Relaxed structures from a DFT study of these cases:
- an O vacancy with added N near the interface of amorphous HfO2 on amorphous In2O3
- an O vacancy near the interface of amorphous HfO2 on amorphous In2O3

They can include metastable forms and reference structures, such as a clean host or a free molecule. Learned potentials proposed many of the starting structures, and made any amorphous part.

A periodic cell (Hf40In52NO157, charge -1), relaxed in HSE06:
250
Lattice="11 0 0 0 11 0 0 0 26.2338" pbc="T T T"
O 10.878 9.491 0.031
Hf 7.717 8.116 0.247
Hf 5.536 5.525 0.344
O 9.519 7.167 0.307
O 5.79 9.464 0.293
O 10.993 4.531 0.393
O 3.841 6.472 0.537
In 9.836 0.227 0.639
O 1.049 0.851 0.572
In 1.77 5.681 0.625
O 7.74 0.831 0.74
O 2.714 3.671 0.995
O 2.747 9.711 1.107
In 5.73 0.354 1.402
In 0.759 2.899 1.427
In 4.239 8.316 1.401
O 3.784 1.288 1.609
O 6.476 7.147 1.628
O 8.637 9.319 1.71
O 9.899 1.955 1.912
In 10.713 8.325 1.921
In 7.947 2.866 2.041
O 5.565 4.629 2.114
O 1.495 7.246 2.091
In 2.107 0.167 2.456
O 6.115 2.038 2.62
In 4.193 3.091 2.701
O 1.01 4.757 2.878
O 8.312 4.751 2.925
O 0.214 10.164 3.071
O 1.358 1.962 3.292
O 5.639 10.231 3.256
In 6.601 5.91 3.424
O 4.18 7.616 3.381
In 7.47 9.23 3.379
In 10.168 5.326 3.635
In 2.345 6.475 3.808
O 10.07 7.43 3.76
In 10.275 1.46 3.94
O 8.238 2.053 4.107
O 3.477 4.538 4.167
O 7.223 7.565 4.459
O 2.657 10.595 4.517
In 6.329 0.998 4.574
O 4.35 2.05 4.646
O 10.433 3.43 4.742
In 1.567 3.63 4.662
In 4.199 9.098 4.868
In 0.782 9.61 5.044
O 7.884 10.489 4.952
O 2.223 8.067 5.306
O 6.431 5.02 5.386
In 8.313 3.569 5.58
O 1.25 5.599 5.56
O 10.695 0.473 5.687
O 9.244 5.471 5.689
In 8.991 7.498 5.65
In 4.793 3.766 5.807
In 3.189 0.914 6.141
O 6.668 2.407 6.228
O 5.064 10.74 6.168
O 1.792 2.555 6.423
O 10.355 8.907 6.449
O 4.639 7.977 6.629
In 8.982 10.542 6.673
In 2.612 6.747 6.992
In 10.752 4.944 7.081
In 6.03 6.386 7.116
O 4.197 5.269 7.189
O 7.606 7.878 7.161
O 4.19 2.401 7.448
O 9.606 3.1 7.394
In 0.328 1.581 7.548
O 1.894 10.937 7.627
In 5.969 1.391 7.874
In 5.693 9.378 7.897
O 1.606 5.055 8.113
O 7.383 10.784 8.059
O 10.103 6.512 8.304
O 10.125 0.097 8.377
In 2.95 3.618 8.575
O 7.278 5.182 8.561
O 1.689 7.714 8.562
In 0.377 9.287 8.602
O 4.697 10.996 9.015
In 8.278 7.189 9.066
O 5.955 7.701 9.102
In 8.679 3.478 9.336
O 1.507 2.178 9.385
In 2.665 0.372 9.637
O 6.584 2.417 9.576
In 0.725 6.07 9.719
O 9.552 8.893 9.68
O 10.5 4.313 9.781
In 8.601 10.818 9.995
O 4.058 4.254 10.149
In 6.038 4.534 10.143
O 1.383 9.975 10.43
O 9.27 1.791 10.557
O 6.666 10.045 10.831
In 5.607 0.873 10.882
In 0.333 2.935 11.105
O 7.929 7.318 11.151
In 5.681 8.037 11.162
O 3.636 1.181 11.34
O 7.808 4.283 11.254
O 3.58 7.469 11.267
O 0.425 7.187 11.424
O 1.681 4.835 11.467
O 5.737 5.934 11.707
In 9.676 8.299 11.799
In 3.663 5.443 11.947
In 1.983 8.6 11.87
O 9.044 10.297 12.061
In 8.356 2.64 12.441
O 6.805 1.225 12.482
In 7.68 5.879 12.701
O 1.015 1.51 12.753
N 10.243 3.658 12.826
In 0.153 5.511 12.912
In 3.05 2.242 13.071
O 4.455 3.72 13.102
O 5.829 8.725 13.18
In 7.21 10.293 13.219
In 10.509 0 13.332
O 0.207 9.061 13.287
O 9.467 6.866 13.4
O 3.106 9.102 13.546
O 9.267 1.515 14.055
O 3.978 6.105 14.144
O 7.194 3.455 14.197
O 1.69 3.881 14.21
Hf 0.136 2.675 14.543
O 6.737 6 14.543
O 3.679 1.01 14.614
O 0.776 6.414 14.701
Hf 4.511 8.11 14.696
O 8.737 9.298 14.679
Hf 5.42 4.319 14.787
In 2.244 10.449 14.826
Hf 10.433 8.025 15.1
O 6.896 0.342 15.156
O 0.513 0.551 15.164
Hf 2.435 5.501 15.487
Hf 7.962 2.191 15.615
O 9.698 3.606 15.673
O 1.194 8.832 15.71
O 6.156 8.393 15.829
O 3.628 3.881 15.946
O 3.851 9.755 16.081
Hf 4.942 0.623 16.202
O 5.914 2.585 16.285
O 9.233 6.51 16.257
O 3.329 7.191 16.305
Hf 7.159 6.824 16.42
Hf 8.094 10.058 16.481
O 9.144 0.806 16.626
O 0.92 2.473 16.618
O 5.732 5.347 16.683
O 10.03 9.304 16.892
Hf 9.404 4.726 17.283
Hf 0.114 0.797 17.38
O 1.757 5.072 17.358
Hf 2.273 8.535 17.361
O 8.047 3.229 17.48
O 6.259 10.697 17.482
O 3.672 1.162 17.637
Hf 2.588 3.142 17.634
O 7.815 8.357 17.759
O 1.512 10.42 17.881
Hf 6.25 3.979 17.988
O 0.675 7.489 18.144
O 7.649 5.61 18.245
O 4.418 3.431 18.569
O 10.623 4.449 18.787
Hf 9.921 8.603 18.811
O 8.497 10.346 18.836
O 1.518 1.675 18.963
O 10.102 1.542 19.051
Hf 6.584 9.654 19.119
O 3.177 9.04 19.19
Hf 2.928 0.148 19.366
Hf 1.219 5.824 19.355
O 5.841 7.827 19.399
O 2.146 3.896 19.629
O 3.149 6.279 19.586
O 9.052 7.182 19.915
O 4.977 10.699 19.922
Hf 0.257 2.919 20.127
O 6.152 4.444 20.089
Hf 7.149 6.379 20.219
O 10.511 9.873 20.261
Hf 8.971 0.566 20.433
Hf 4.109 3.643 20.528
Hf 4.026 7.678 20.517
O 7.23 1.767 20.621
O 0.501 7.399 20.658
O 3.682 1.679 20.797
O 7.199 10.212 21.068
O 0.296 4.889 21.183
O 1.942 10.723 21.224
O 8.437 5.112 21.302
O 9.616 2.444 21.35
Hf 5.646 0.744 21.538
O 5.478 6.64 21.516
Hf 0.851 9.072 21.742
Hf 7.449 3.469 21.841
Hf 9.912 6.508 21.845
O 1.115 2.447 21.992
O 3.213 4.688 21.982
O 7.808 7.558 22.024
O 5.39 2.826 22.148
O 2.784 8.051 22.061
O 9.342 0.083 22.384
O 10.016 8.488 22.657
O 4.278 10.916 22.747
Hf 2.502 1.052 22.81
Hf 8.051 9.527 22.895
Hf 1.335 4.426 23.005
O 6.459 4.768 23.201
O 0.676 6.437 23.19
Hf 10.253 1.748 23.281
Hf 6.465 6.79 23.385
O 6.8 0.286 23.534
O 8.227 2.739 23.512
Hf 4.439 4.383 23.63
O 6.154 8.819 23.645
O 0.848 0.566 23.823
O 3.022 2.799 23.823
O 1.141 9.002 23.847
O 9.262 6.232 23.931
O 10.779 3.612 23.993
O 4.556 6.423 23.991
Hf 2.605 7.286 24.028
O 2.512 5.201 24.486
Hf 5.029 10.286 24.556
Hf 10.466 7.84 24.709
O 8.571 8.971 24.812
O 3.161 0.436 24.879
O 3.499 8.915 24.926
O 9.387 1.083 25.02
Hf 7.461 1.724 25.105
In 9.427 4.667 25.302
O 6.881 6.548 25.421
O 4.986 3.893 25.529
Hf 1.766 10.123 25.539
O 5.503 1.116 25.594
O 1.25 7.296 25.613
In 3.568 2.245 25.888
O 7.894 3.529 26.177

A periodic cell (Hf40In52NO157, charge -1), relaxed in HSE06:
250
Lattice="11 0 0 0 11 0 0 0 26.2338" pbc="T T T"
O 10.885 9.516 0.049
Hf 7.711 8.195 0.226
O 5.849 9.51 0.231
Hf 5.498 5.581 0.341
O 9.515 7.17 0.263
O 0.049 4.586 0.393
In 9.879 0.283 0.599
O 1.086 0.849 0.587
In 1.793 5.768 0.644
O 3.852 6.574 0.623
O 7.769 0.875 0.731
O 2.74 3.722 1.005
O 2.828 9.691 1.142
In 5.757 0.39 1.369
In 0.794 2.948 1.455
O 3.797 1.313 1.601
In 4.396 8.387 1.578
O 6.474 7.265 1.704
O 8.656 9.295 1.723
O 9.938 1.991 1.889
In 7.974 2.878 2.037
In 10.681 8.335 1.963
O 5.582 4.666 2.096
O 1.454 7.25 2.171
In 2.145 0.158 2.471
O 6.124 2.061 2.615
In 4.2 3.124 2.692
O 1.016 4.74 2.912
O 8.343 4.769 2.904
O 5.639 10.141 3.102
O 0.231 10.153 3.093
O 1.383 1.947 3.299
In 6.627 5.885 3.436
In 7.44 9.109 3.363
O 4.212 7.596 3.524
In 10.184 5.3 3.696
O 10.016 7.402 3.801
In 10.296 1.423 3.908
In 2.366 6.457 3.858
O 8.261 2.027 4.072
O 3.489 4.543 4.184
In 6.327 0.948 4.503
O 2.665 10.523 4.507
O 4.317 2.049 4.596
O 7.195 7.509 4.571
In 1.588 3.608 4.682
O 10.45 3.382 4.752
O 7.9 10.456 4.841
In 4.22 9.036 5.054
In 0.814 9.576 5.067
O 6.453 4.9 5.348
O 2.263 8.024 5.416
In 8.326 3.479 5.601
O 1.242 5.558 5.609
O 10.7 0.428 5.66
In 8.995 7.418 5.726
In 4.82 3.653 5.83
O 9.253 5.388 5.761
O 5.063 10.791 6.001
In 3.18 0.887 6.079
O 6.68 2.289 6.218
O 1.822 2.521 6.434
O 10.357 8.856 6.451
In 8.984 10.496 6.576
O 4.724 7.941 6.839
In 6.08 6.229 7.04
In 2.626 6.655 7.055
In 10.764 4.82 7.159
O 4.226 5.175 7.171
O 7.612 7.662 7.307
O 9.62 2.941 7.367
In 0.335 1.496 7.525
O 4.246 2.268 7.493
O 1.853 10.86 7.532
In 5.959 1.037 7.717
O 7.376 10.431 7.892
O 1.66 4.968 8.158
O 10.243 6.547 8.248
O 10.08 0.02 8.344
In 5.844 9.002 8.339
O 7.376 4.907 8.41
In 3 3.505 8.6
O 1.749 7.668 8.63
In 0.292 9.137 8.584
O 4.613 10.745 8.917
In 8.406 6.915 9.112
In 8.587 3.218 9.263
O 5.955 7.058 9.302
O 1.504 2.115 9.358
In 2.605 0.257 9.519
O 6.998 1.575 9.474
O 10.396 4.287 9.623
In 0.772 6.014 9.732
O 9.488 8.807 9.697
In 8.536 10.788 9.878
O 4.177 4.176 10.135
In 6.056 4.923 10.055
O 6.543 9.58 10.411
O 1.325 9.909 10.398
O 9.442 1.671 10.685
In 5.578 0.464 10.753
O 7.618 3.953 11.029
In 0.188 3.01 11.064
O 3.641 0.975 11.233
O 8.098 6.916 11.19
O 1.655 4.747 11.401
O 0.455 7.16 11.426
O 3.618 7.359 11.372
In 5.79 7.776 11.377
In 9.654 8.25 11.777
In 2.002 8.575 11.844
In 3.664 5.324 11.918
O 5.803 5.754 11.978
O 8.888 10.215 12.046
In 8.149 2.411 12.306
O 6.674 0.913 12.395
O 0.952 1.748 12.679
N 9.937 3.927 12.778
In 8.087 5.404 12.797
In 3.091 2.073 12.889
In 0.267 5.54 12.944
In 10.49 0.112 13.124
O 4.253 3.696 13.154
O 5.803 8.78 13.214
O 0.186 9.181 13.213
O 9.557 6.962 13.469
O 3.054 9.158 13.53
In 7.256 10.215 13.465
O 9.213 1.577 13.948
O 7.083 3.421 13.986
O 4.062 6.136 14.229
O 1.454 4.112 14.269
Hf 0.039 2.766 14.546
O 3.626 1.025 14.572
O 7.013 5.914 14.578
O 0.919 6.635 14.599
Hf 5.387 4.434 14.716
Hf 4.428 8.18 14.737
In 2.157 10.491 14.817
O 8.723 9.322 14.865
O 0.454 0.646 15.023
Hf 10.446 8.039 15.02
O 6.893 0.452 15.197
Hf 2.426 5.581 15.514
Hf 7.898 2.34 15.562
O 9.59 3.731 15.62
O 6.074 8.391 15.827
O 1.1 8.945 15.759
O 3.563 3.94 15.923
O 3.809 9.843 16.066
Hf 4.889 0.705 16.18
O 5.875 2.726 16.198
O 9.356 6.636 16.303
O 3.26 7.303 16.314
Hf 7.204 6.916 16.354
O 9.11 1.051 16.588
O 0.843 2.53 16.559
O 5.687 5.482 16.61
Hf 8.135 10.268 16.605
O 10.125 9.81 17.141
Hf 9.373 4.817 17.286
Hf 0.053 0.816 17.39
O 7.97 3.351 17.446
O 1.694 5.159 17.355
Hf 2.231 8.641 17.393
O 6.191 10.752 17.46
O 3.671 1.284 17.618
Hf 2.523 3.208 17.607
O 7.908 8.483 17.72
O 1.602 10.55 17.846
Hf 6.178 4.123 17.93
O 7.622 5.731 18.19
O 0.633 7.606 18.172
O 4.356 3.564 18.533
O 10.578 4.519 18.791
Hf 9.914 8.704 18.838
O 1.49 1.763 18.936
O 8.364 10.521 18.863
O 10.088 1.593 19.06
Hf 6.514 9.752 19.133
O 3.175 9.119 19.204
Hf 2.915 0.245 19.367
Hf 1.177 5.904 19.37
O 5.832 7.902 19.381
O 2.1 3.98 19.62
O 3.112 6.352 19.587
O 9.028 7.253 19.917
O 4.95 10.818 19.913
O 6.119 4.546 20.044
Hf 0.234 2.994 20.124
Hf 7.132 6.462 20.209
O 10.456 9.959 20.282
Hf 8.92 0.671 20.452
Hf 4.073 3.74 20.505
Hf 4.008 7.739 20.52
O 7.193 1.857 20.632
O 0.479 7.489 20.676
O 3.653 1.78 20.785
O 7.138 10.285 21.091
O 0.272 4.98 21.183
O 1.921 10.805 21.204
O 9.586 2.54 21.34
O 8.406 5.193 21.296
O 5.471 6.722 21.522
Hf 5.615 0.838 21.553
Hf 7.425 3.552 21.843
Hf 0.835 9.16 21.762
Hf 9.876 6.595 21.853
O 1.093 2.541 21.99
O 3.187 4.766 21.983
O 7.797 7.636 22.021
O 5.359 2.924 22.137
O 2.767 8.118 22.055
O 9.301 0.174 22.389
O 10.003 8.575 22.668
O 4.252 10.992 22.744
Hf 2.468 1.121 22.821
Hf 8.03 9.606 22.896
Hf 1.302 4.507 23.015
O 6.446 4.833 23.21
O 0.64 6.512 23.223
Hf 10.232 1.841 23.273
Hf 6.476 6.848 23.398
O 6.776 0.352 23.538
O 8.191 2.788 23.493
Hf 4.421 4.442 23.624
O 6.154 8.874 23.644
O 0.808 0.643 23.779
O 3.009 2.855 23.835
O 9.213 6.314 23.919
O 1.146 9.072 23.851
O 10.738 3.709 23.993
O 4.56 6.479 24.01
Hf 2.611 7.351 24.022
O 2.501 5.272 24.488
Hf 5.028 10.342 24.551
Hf 10.47 7.91 24.708
O 8.579 9.052 24.819
O 3.133 0.467 24.892
O 3.52 8.963 24.893
O 9.389 1.161 25.01
Hf 7.464 1.798 25.108
In 9.438 4.802 25.367
O 4.968 3.959 25.526
O 6.862 6.608 25.457
O 5.499 1.184 25.591
O 1.286 7.403 25.631
Hf 1.815 10.097 25.608
In 3.561 2.279 25.892
O 7.918 3.587 26.178

A periodic cell (Hf40In52O158), relaxed in r2SCAN:
250
Lattice="11 0 0 0 11 0 0 0 26.2338" pbc="T T T"
O 5.897 9.513 0.119
O 9.479 7.143 0.232
Hf 7.669 8.24 0.162
Hf 5.648 5.446 0.313
In 9.73 0.251 0.476
In 1.887 5.69 0.477
O 3.97 6.474 0.545
O 1.148 0.784 0.631
O 7.653 0.978 0.637
O 10.806 4.683 0.585
O 2.592 3.696 1.016
O 2.758 9.532 1.25
In 5.766 0.325 1.399
In 4.484 8.311 1.508
O 8.657 9.481 1.528
O 3.813 1.284 1.63
In 0.707 2.893 1.587
O 6.582 7.198 1.633
O 9.881 1.878 1.792
In 10.762 8.525 1.914
In 7.957 2.901 2.03
O 5.601 4.531 2.076
O 1.099 6.85 2.204
In 10.081 5.659 2.435
In 2.215 0.142 2.549
O 6.206 1.928 2.71
In 4.234 3.024 2.782
O 5.578 9.768 2.902
O 8.264 4.782 3.102
O 0.498 4.373 3.184
O 0.319 10.103 3.201
In 7.584 9.019 3.275
O 1.246 1.822 3.429
In 6.337 5.991 3.42
O 4.289 7.23 3.405
O 9.535 7.54 3.407
In 10.211 0.973 3.771
In 2.315 6.284 3.866
O 8.522 2.153 4.012
O 3.341 4.367 4.175
O 2.885 10.507 4.504
In 6.583 1.006 4.62
O 6.983 7.583 4.643
O 8.246 10.545 4.551
O 4.492 1.952 4.671
In 1.385 3.487 4.839
In 4.377 8.901 4.764
In 8.422 3.792 5.279
O 6.386 4.991 5.284
O 2.379 7.955 5.278
In 1.088 9.637 5.271
In 9.046 7.395 5.48
O 10.871 0.394 5.662
O 1.303 5.547 5.708
In 4.884 3.634 5.834
O 5.36 10.557 5.814
O 10.504 3.153 5.987
O 6.918 2.471 6.093
In 3.532 0.769 6.192
O 9.047 5.519 6.271
O 10.482 8.72 6.45
O 2.182 2.493 6.538
In 9.16 10.424 6.473
In 6.127 6.437 6.78
O 4.699 7.969 6.758
In 2.709 6.672 7.015
O 7.708 8.048 7.113
In 10.838 4.878 7.199
O 4.248 5.143 7.195
In 0.402 1.675 7.422
O 2.014 10.724 7.434
O 4.615 2.249 7.56
In 5.997 9.529 7.587
O 7.614 10.972 7.704
In 6.633 1.82 8.085
O 10.282 0.102 8.264
O 1.683 5.04 8.316
In 3.094 3.509 8.374
O 7.375 3.748 8.529
In 0.511 9.363 8.53
O 1.769 7.725 8.597
O 10.485 3.222 8.773
O 4.777 10.757 8.828
O 10.001 6.003 8.949
O 6.373 6.334 8.886
In 8.396 7.456 8.995
O 1.844 2.016 9.331
In 2.858 0.203 9.471
O 6.79 9.094 9.574
In 8.983 4.3 9.773
O 9.745 8.897 9.761
In 8.811 10.83 9.764
In 5.974 4.5 9.867
In 0.978 6.232 9.86
O 7.186 1.168 10.088
O 4.115 3.811 10.197
O 1.334 10.081 10.416
In 5.724 7.53 10.511
In 0.477 2.879 10.672
In 5.772 10.662 10.729
O 8.019 6.889 11.021
O 9.858 1.294 11.065
O 7.437 3.907 11.293
O 1.58 4.76 11.349
O 3.64 7.253 11.278
O 3.797 0.194 11.401
O 0.486 7.298 11.6
O 10.033 4.169 11.658
In 2.136 8.675 11.664
O 5.615 5.851 11.825
In 3.576 5.007 11.876
In 9.496 8.169 11.901
In 8.003 2.048 12.007
O 8.526 10.092 12.102
O 5.791 8.917 12.167
O 6.363 0.806 12.589
O 0.753 2.051 12.716
In 7.678 5.472 12.706
In 10.344 0.119 12.762
In 4.389 1.558 12.779
In 0.116 5.572 12.919
O 4.411 3.514 13.176
O 9.319 6.617 13.413
Hf 4.827 7.516 13.385
O 3.129 8.656 13.489
O 10.71 9.211 13.504
O 1.824 1.645 13.577
In 6.987 10.024 13.642
O 9.278 1.786 13.849
O 3.728 5.859 14.026
O 1.185 0.483 14.19
O 7.136 3.689 14.16
O 6.363 6.236 14.231
O 1.069 4.262 14.288
O 4.118 0.689 14.628
Hf 0.062 2.681 14.741
Hf 5.221 4.4 14.836
O 0.693 6.755 14.776
O 5.747 8.613 14.83
In 2.777 10.102 14.831
O 8.342 8.991 15.066
O 7.026 0.498 15.286
Hf 10.446 8.239 15.266
Hf 7.916 2.407 15.513
O 9.655 3.774 15.644
Hf 2.246 5.707 15.554
O 3.431 3.989 15.917
Hf 7.04 7.341 15.926
O 1.188 9.249 15.863
O 5.797 2.779 16.216
O 9.022 6.698 16.24
O 9.394 1.009 16.42
O 1.008 2.145 16.445
Hf 4.954 0.783 16.468
O 5.864 5.59 16.543
O 3.146 7.173 16.5
O 3.778 10.033 16.73
Hf 8.153 10.339 16.685
O 9.971 9.407 17.055
O 1.481 5.036 17.331
Hf 9.258 4.96 17.291
O 7.954 3.374 17.383
O 7.023 8.698 17.384
Hf 2.367 8.672 17.467
Hf 2.512 3.243 17.644
O 6.439 0.221 17.689
Hf 0.048 0.815 17.651
O 3.589 1.415 17.768
Hf 6.205 4.237 17.949
O 0.667 7.534 18.094
O 7.641 5.699 18.367
O 1.205 10.336 18.362
O 4.303 3.79 18.479
O 10.46 4.587 18.814
O 8.509 10.312 18.863
O 1.375 1.811 18.967
Hf 10.242 8.798 19.044
O 9.942 1.686 19.07
Hf 6.474 9.816 19.149
Hf 1.144 5.924 19.317
O 3.159 9.124 19.341
Hf 2.865 0.256 19.453
O 5.789 8 19.525
O 2.045 4.004 19.624
O 3.085 6.333 19.602
O 8.998 7.466 19.822
O 4.905 10.877 19.91
Hf 0.132 3.092 20.149
O 6.084 4.561 20.074
Hf 7.129 6.535 20.192
Hf 8.847 0.683 20.497
Hf 4.033 3.841 20.488
O 10.459 10.155 20.499
O 7.145 1.918 20.626
O 0.442 7.678 20.6
Hf 3.98 7.711 20.58
O 3.62 1.865 20.75
O 7.139 10.362 21.052
O 0.235 5.096 21.17
O 8.398 5.289 21.291
O 1.932 10.884 21.258
O 9.506 2.62 21.352
O 5.452 6.655 21.52
Hf 5.553 0.929 21.55
Hf 7.393 3.633 21.817
Hf 9.846 6.705 21.843
Hf 0.861 9.265 21.868
O 1.03 2.646 21.985
O 3.134 4.824 21.99
O 7.785 7.716 21.988
O 2.75 8.17 22.099
O 5.307 2.987 22.152
O 9.172 0.296 22.442
O 4.197 0.061 22.73
O 9.997 8.662 22.688
Hf 2.401 1.195 22.863
Hf 7.993 9.664 22.901
Hf 1.264 4.579 23.009
O 6.427 4.867 23.236
O 0.627 6.608 23.204
Hf 10.16 1.946 23.283
Hf 6.448 6.889 23.356
O 6.71 0.44 23.517
O 8.147 2.929 23.511
Hf 4.4 4.472 23.611
O 6.116 8.931 23.574
O 0.696 0.697 23.704
O 2.938 2.918 23.844
O 9.191 6.384 23.847
O 4.517 6.517 23.938
O 1.165 9.134 23.905
Hf 2.627 7.41 24.045
O 10.727 3.802 24.053
O 2.446 5.319 24.526
Hf 4.989 10.395 24.523
Hf 10.47 7.942 24.703
O 8.583 9.11 24.792
O 3.044 0.467 24.865
O 9.283 1.3 24.995
O 3.545 8.974 24.957
Hf 7.317 1.904 25.077
In 9.306 4.865 25.318
O 6.861 6.632 25.378
O 4.911 3.921 25.492
O 5.393 1.194 25.585
O 1.292 7.443 25.668
Hf 1.832 10.081 25.725
In 3.459 2.266 25.923
O 7.695 3.768 26.203
O 10.862 9.531 26.217
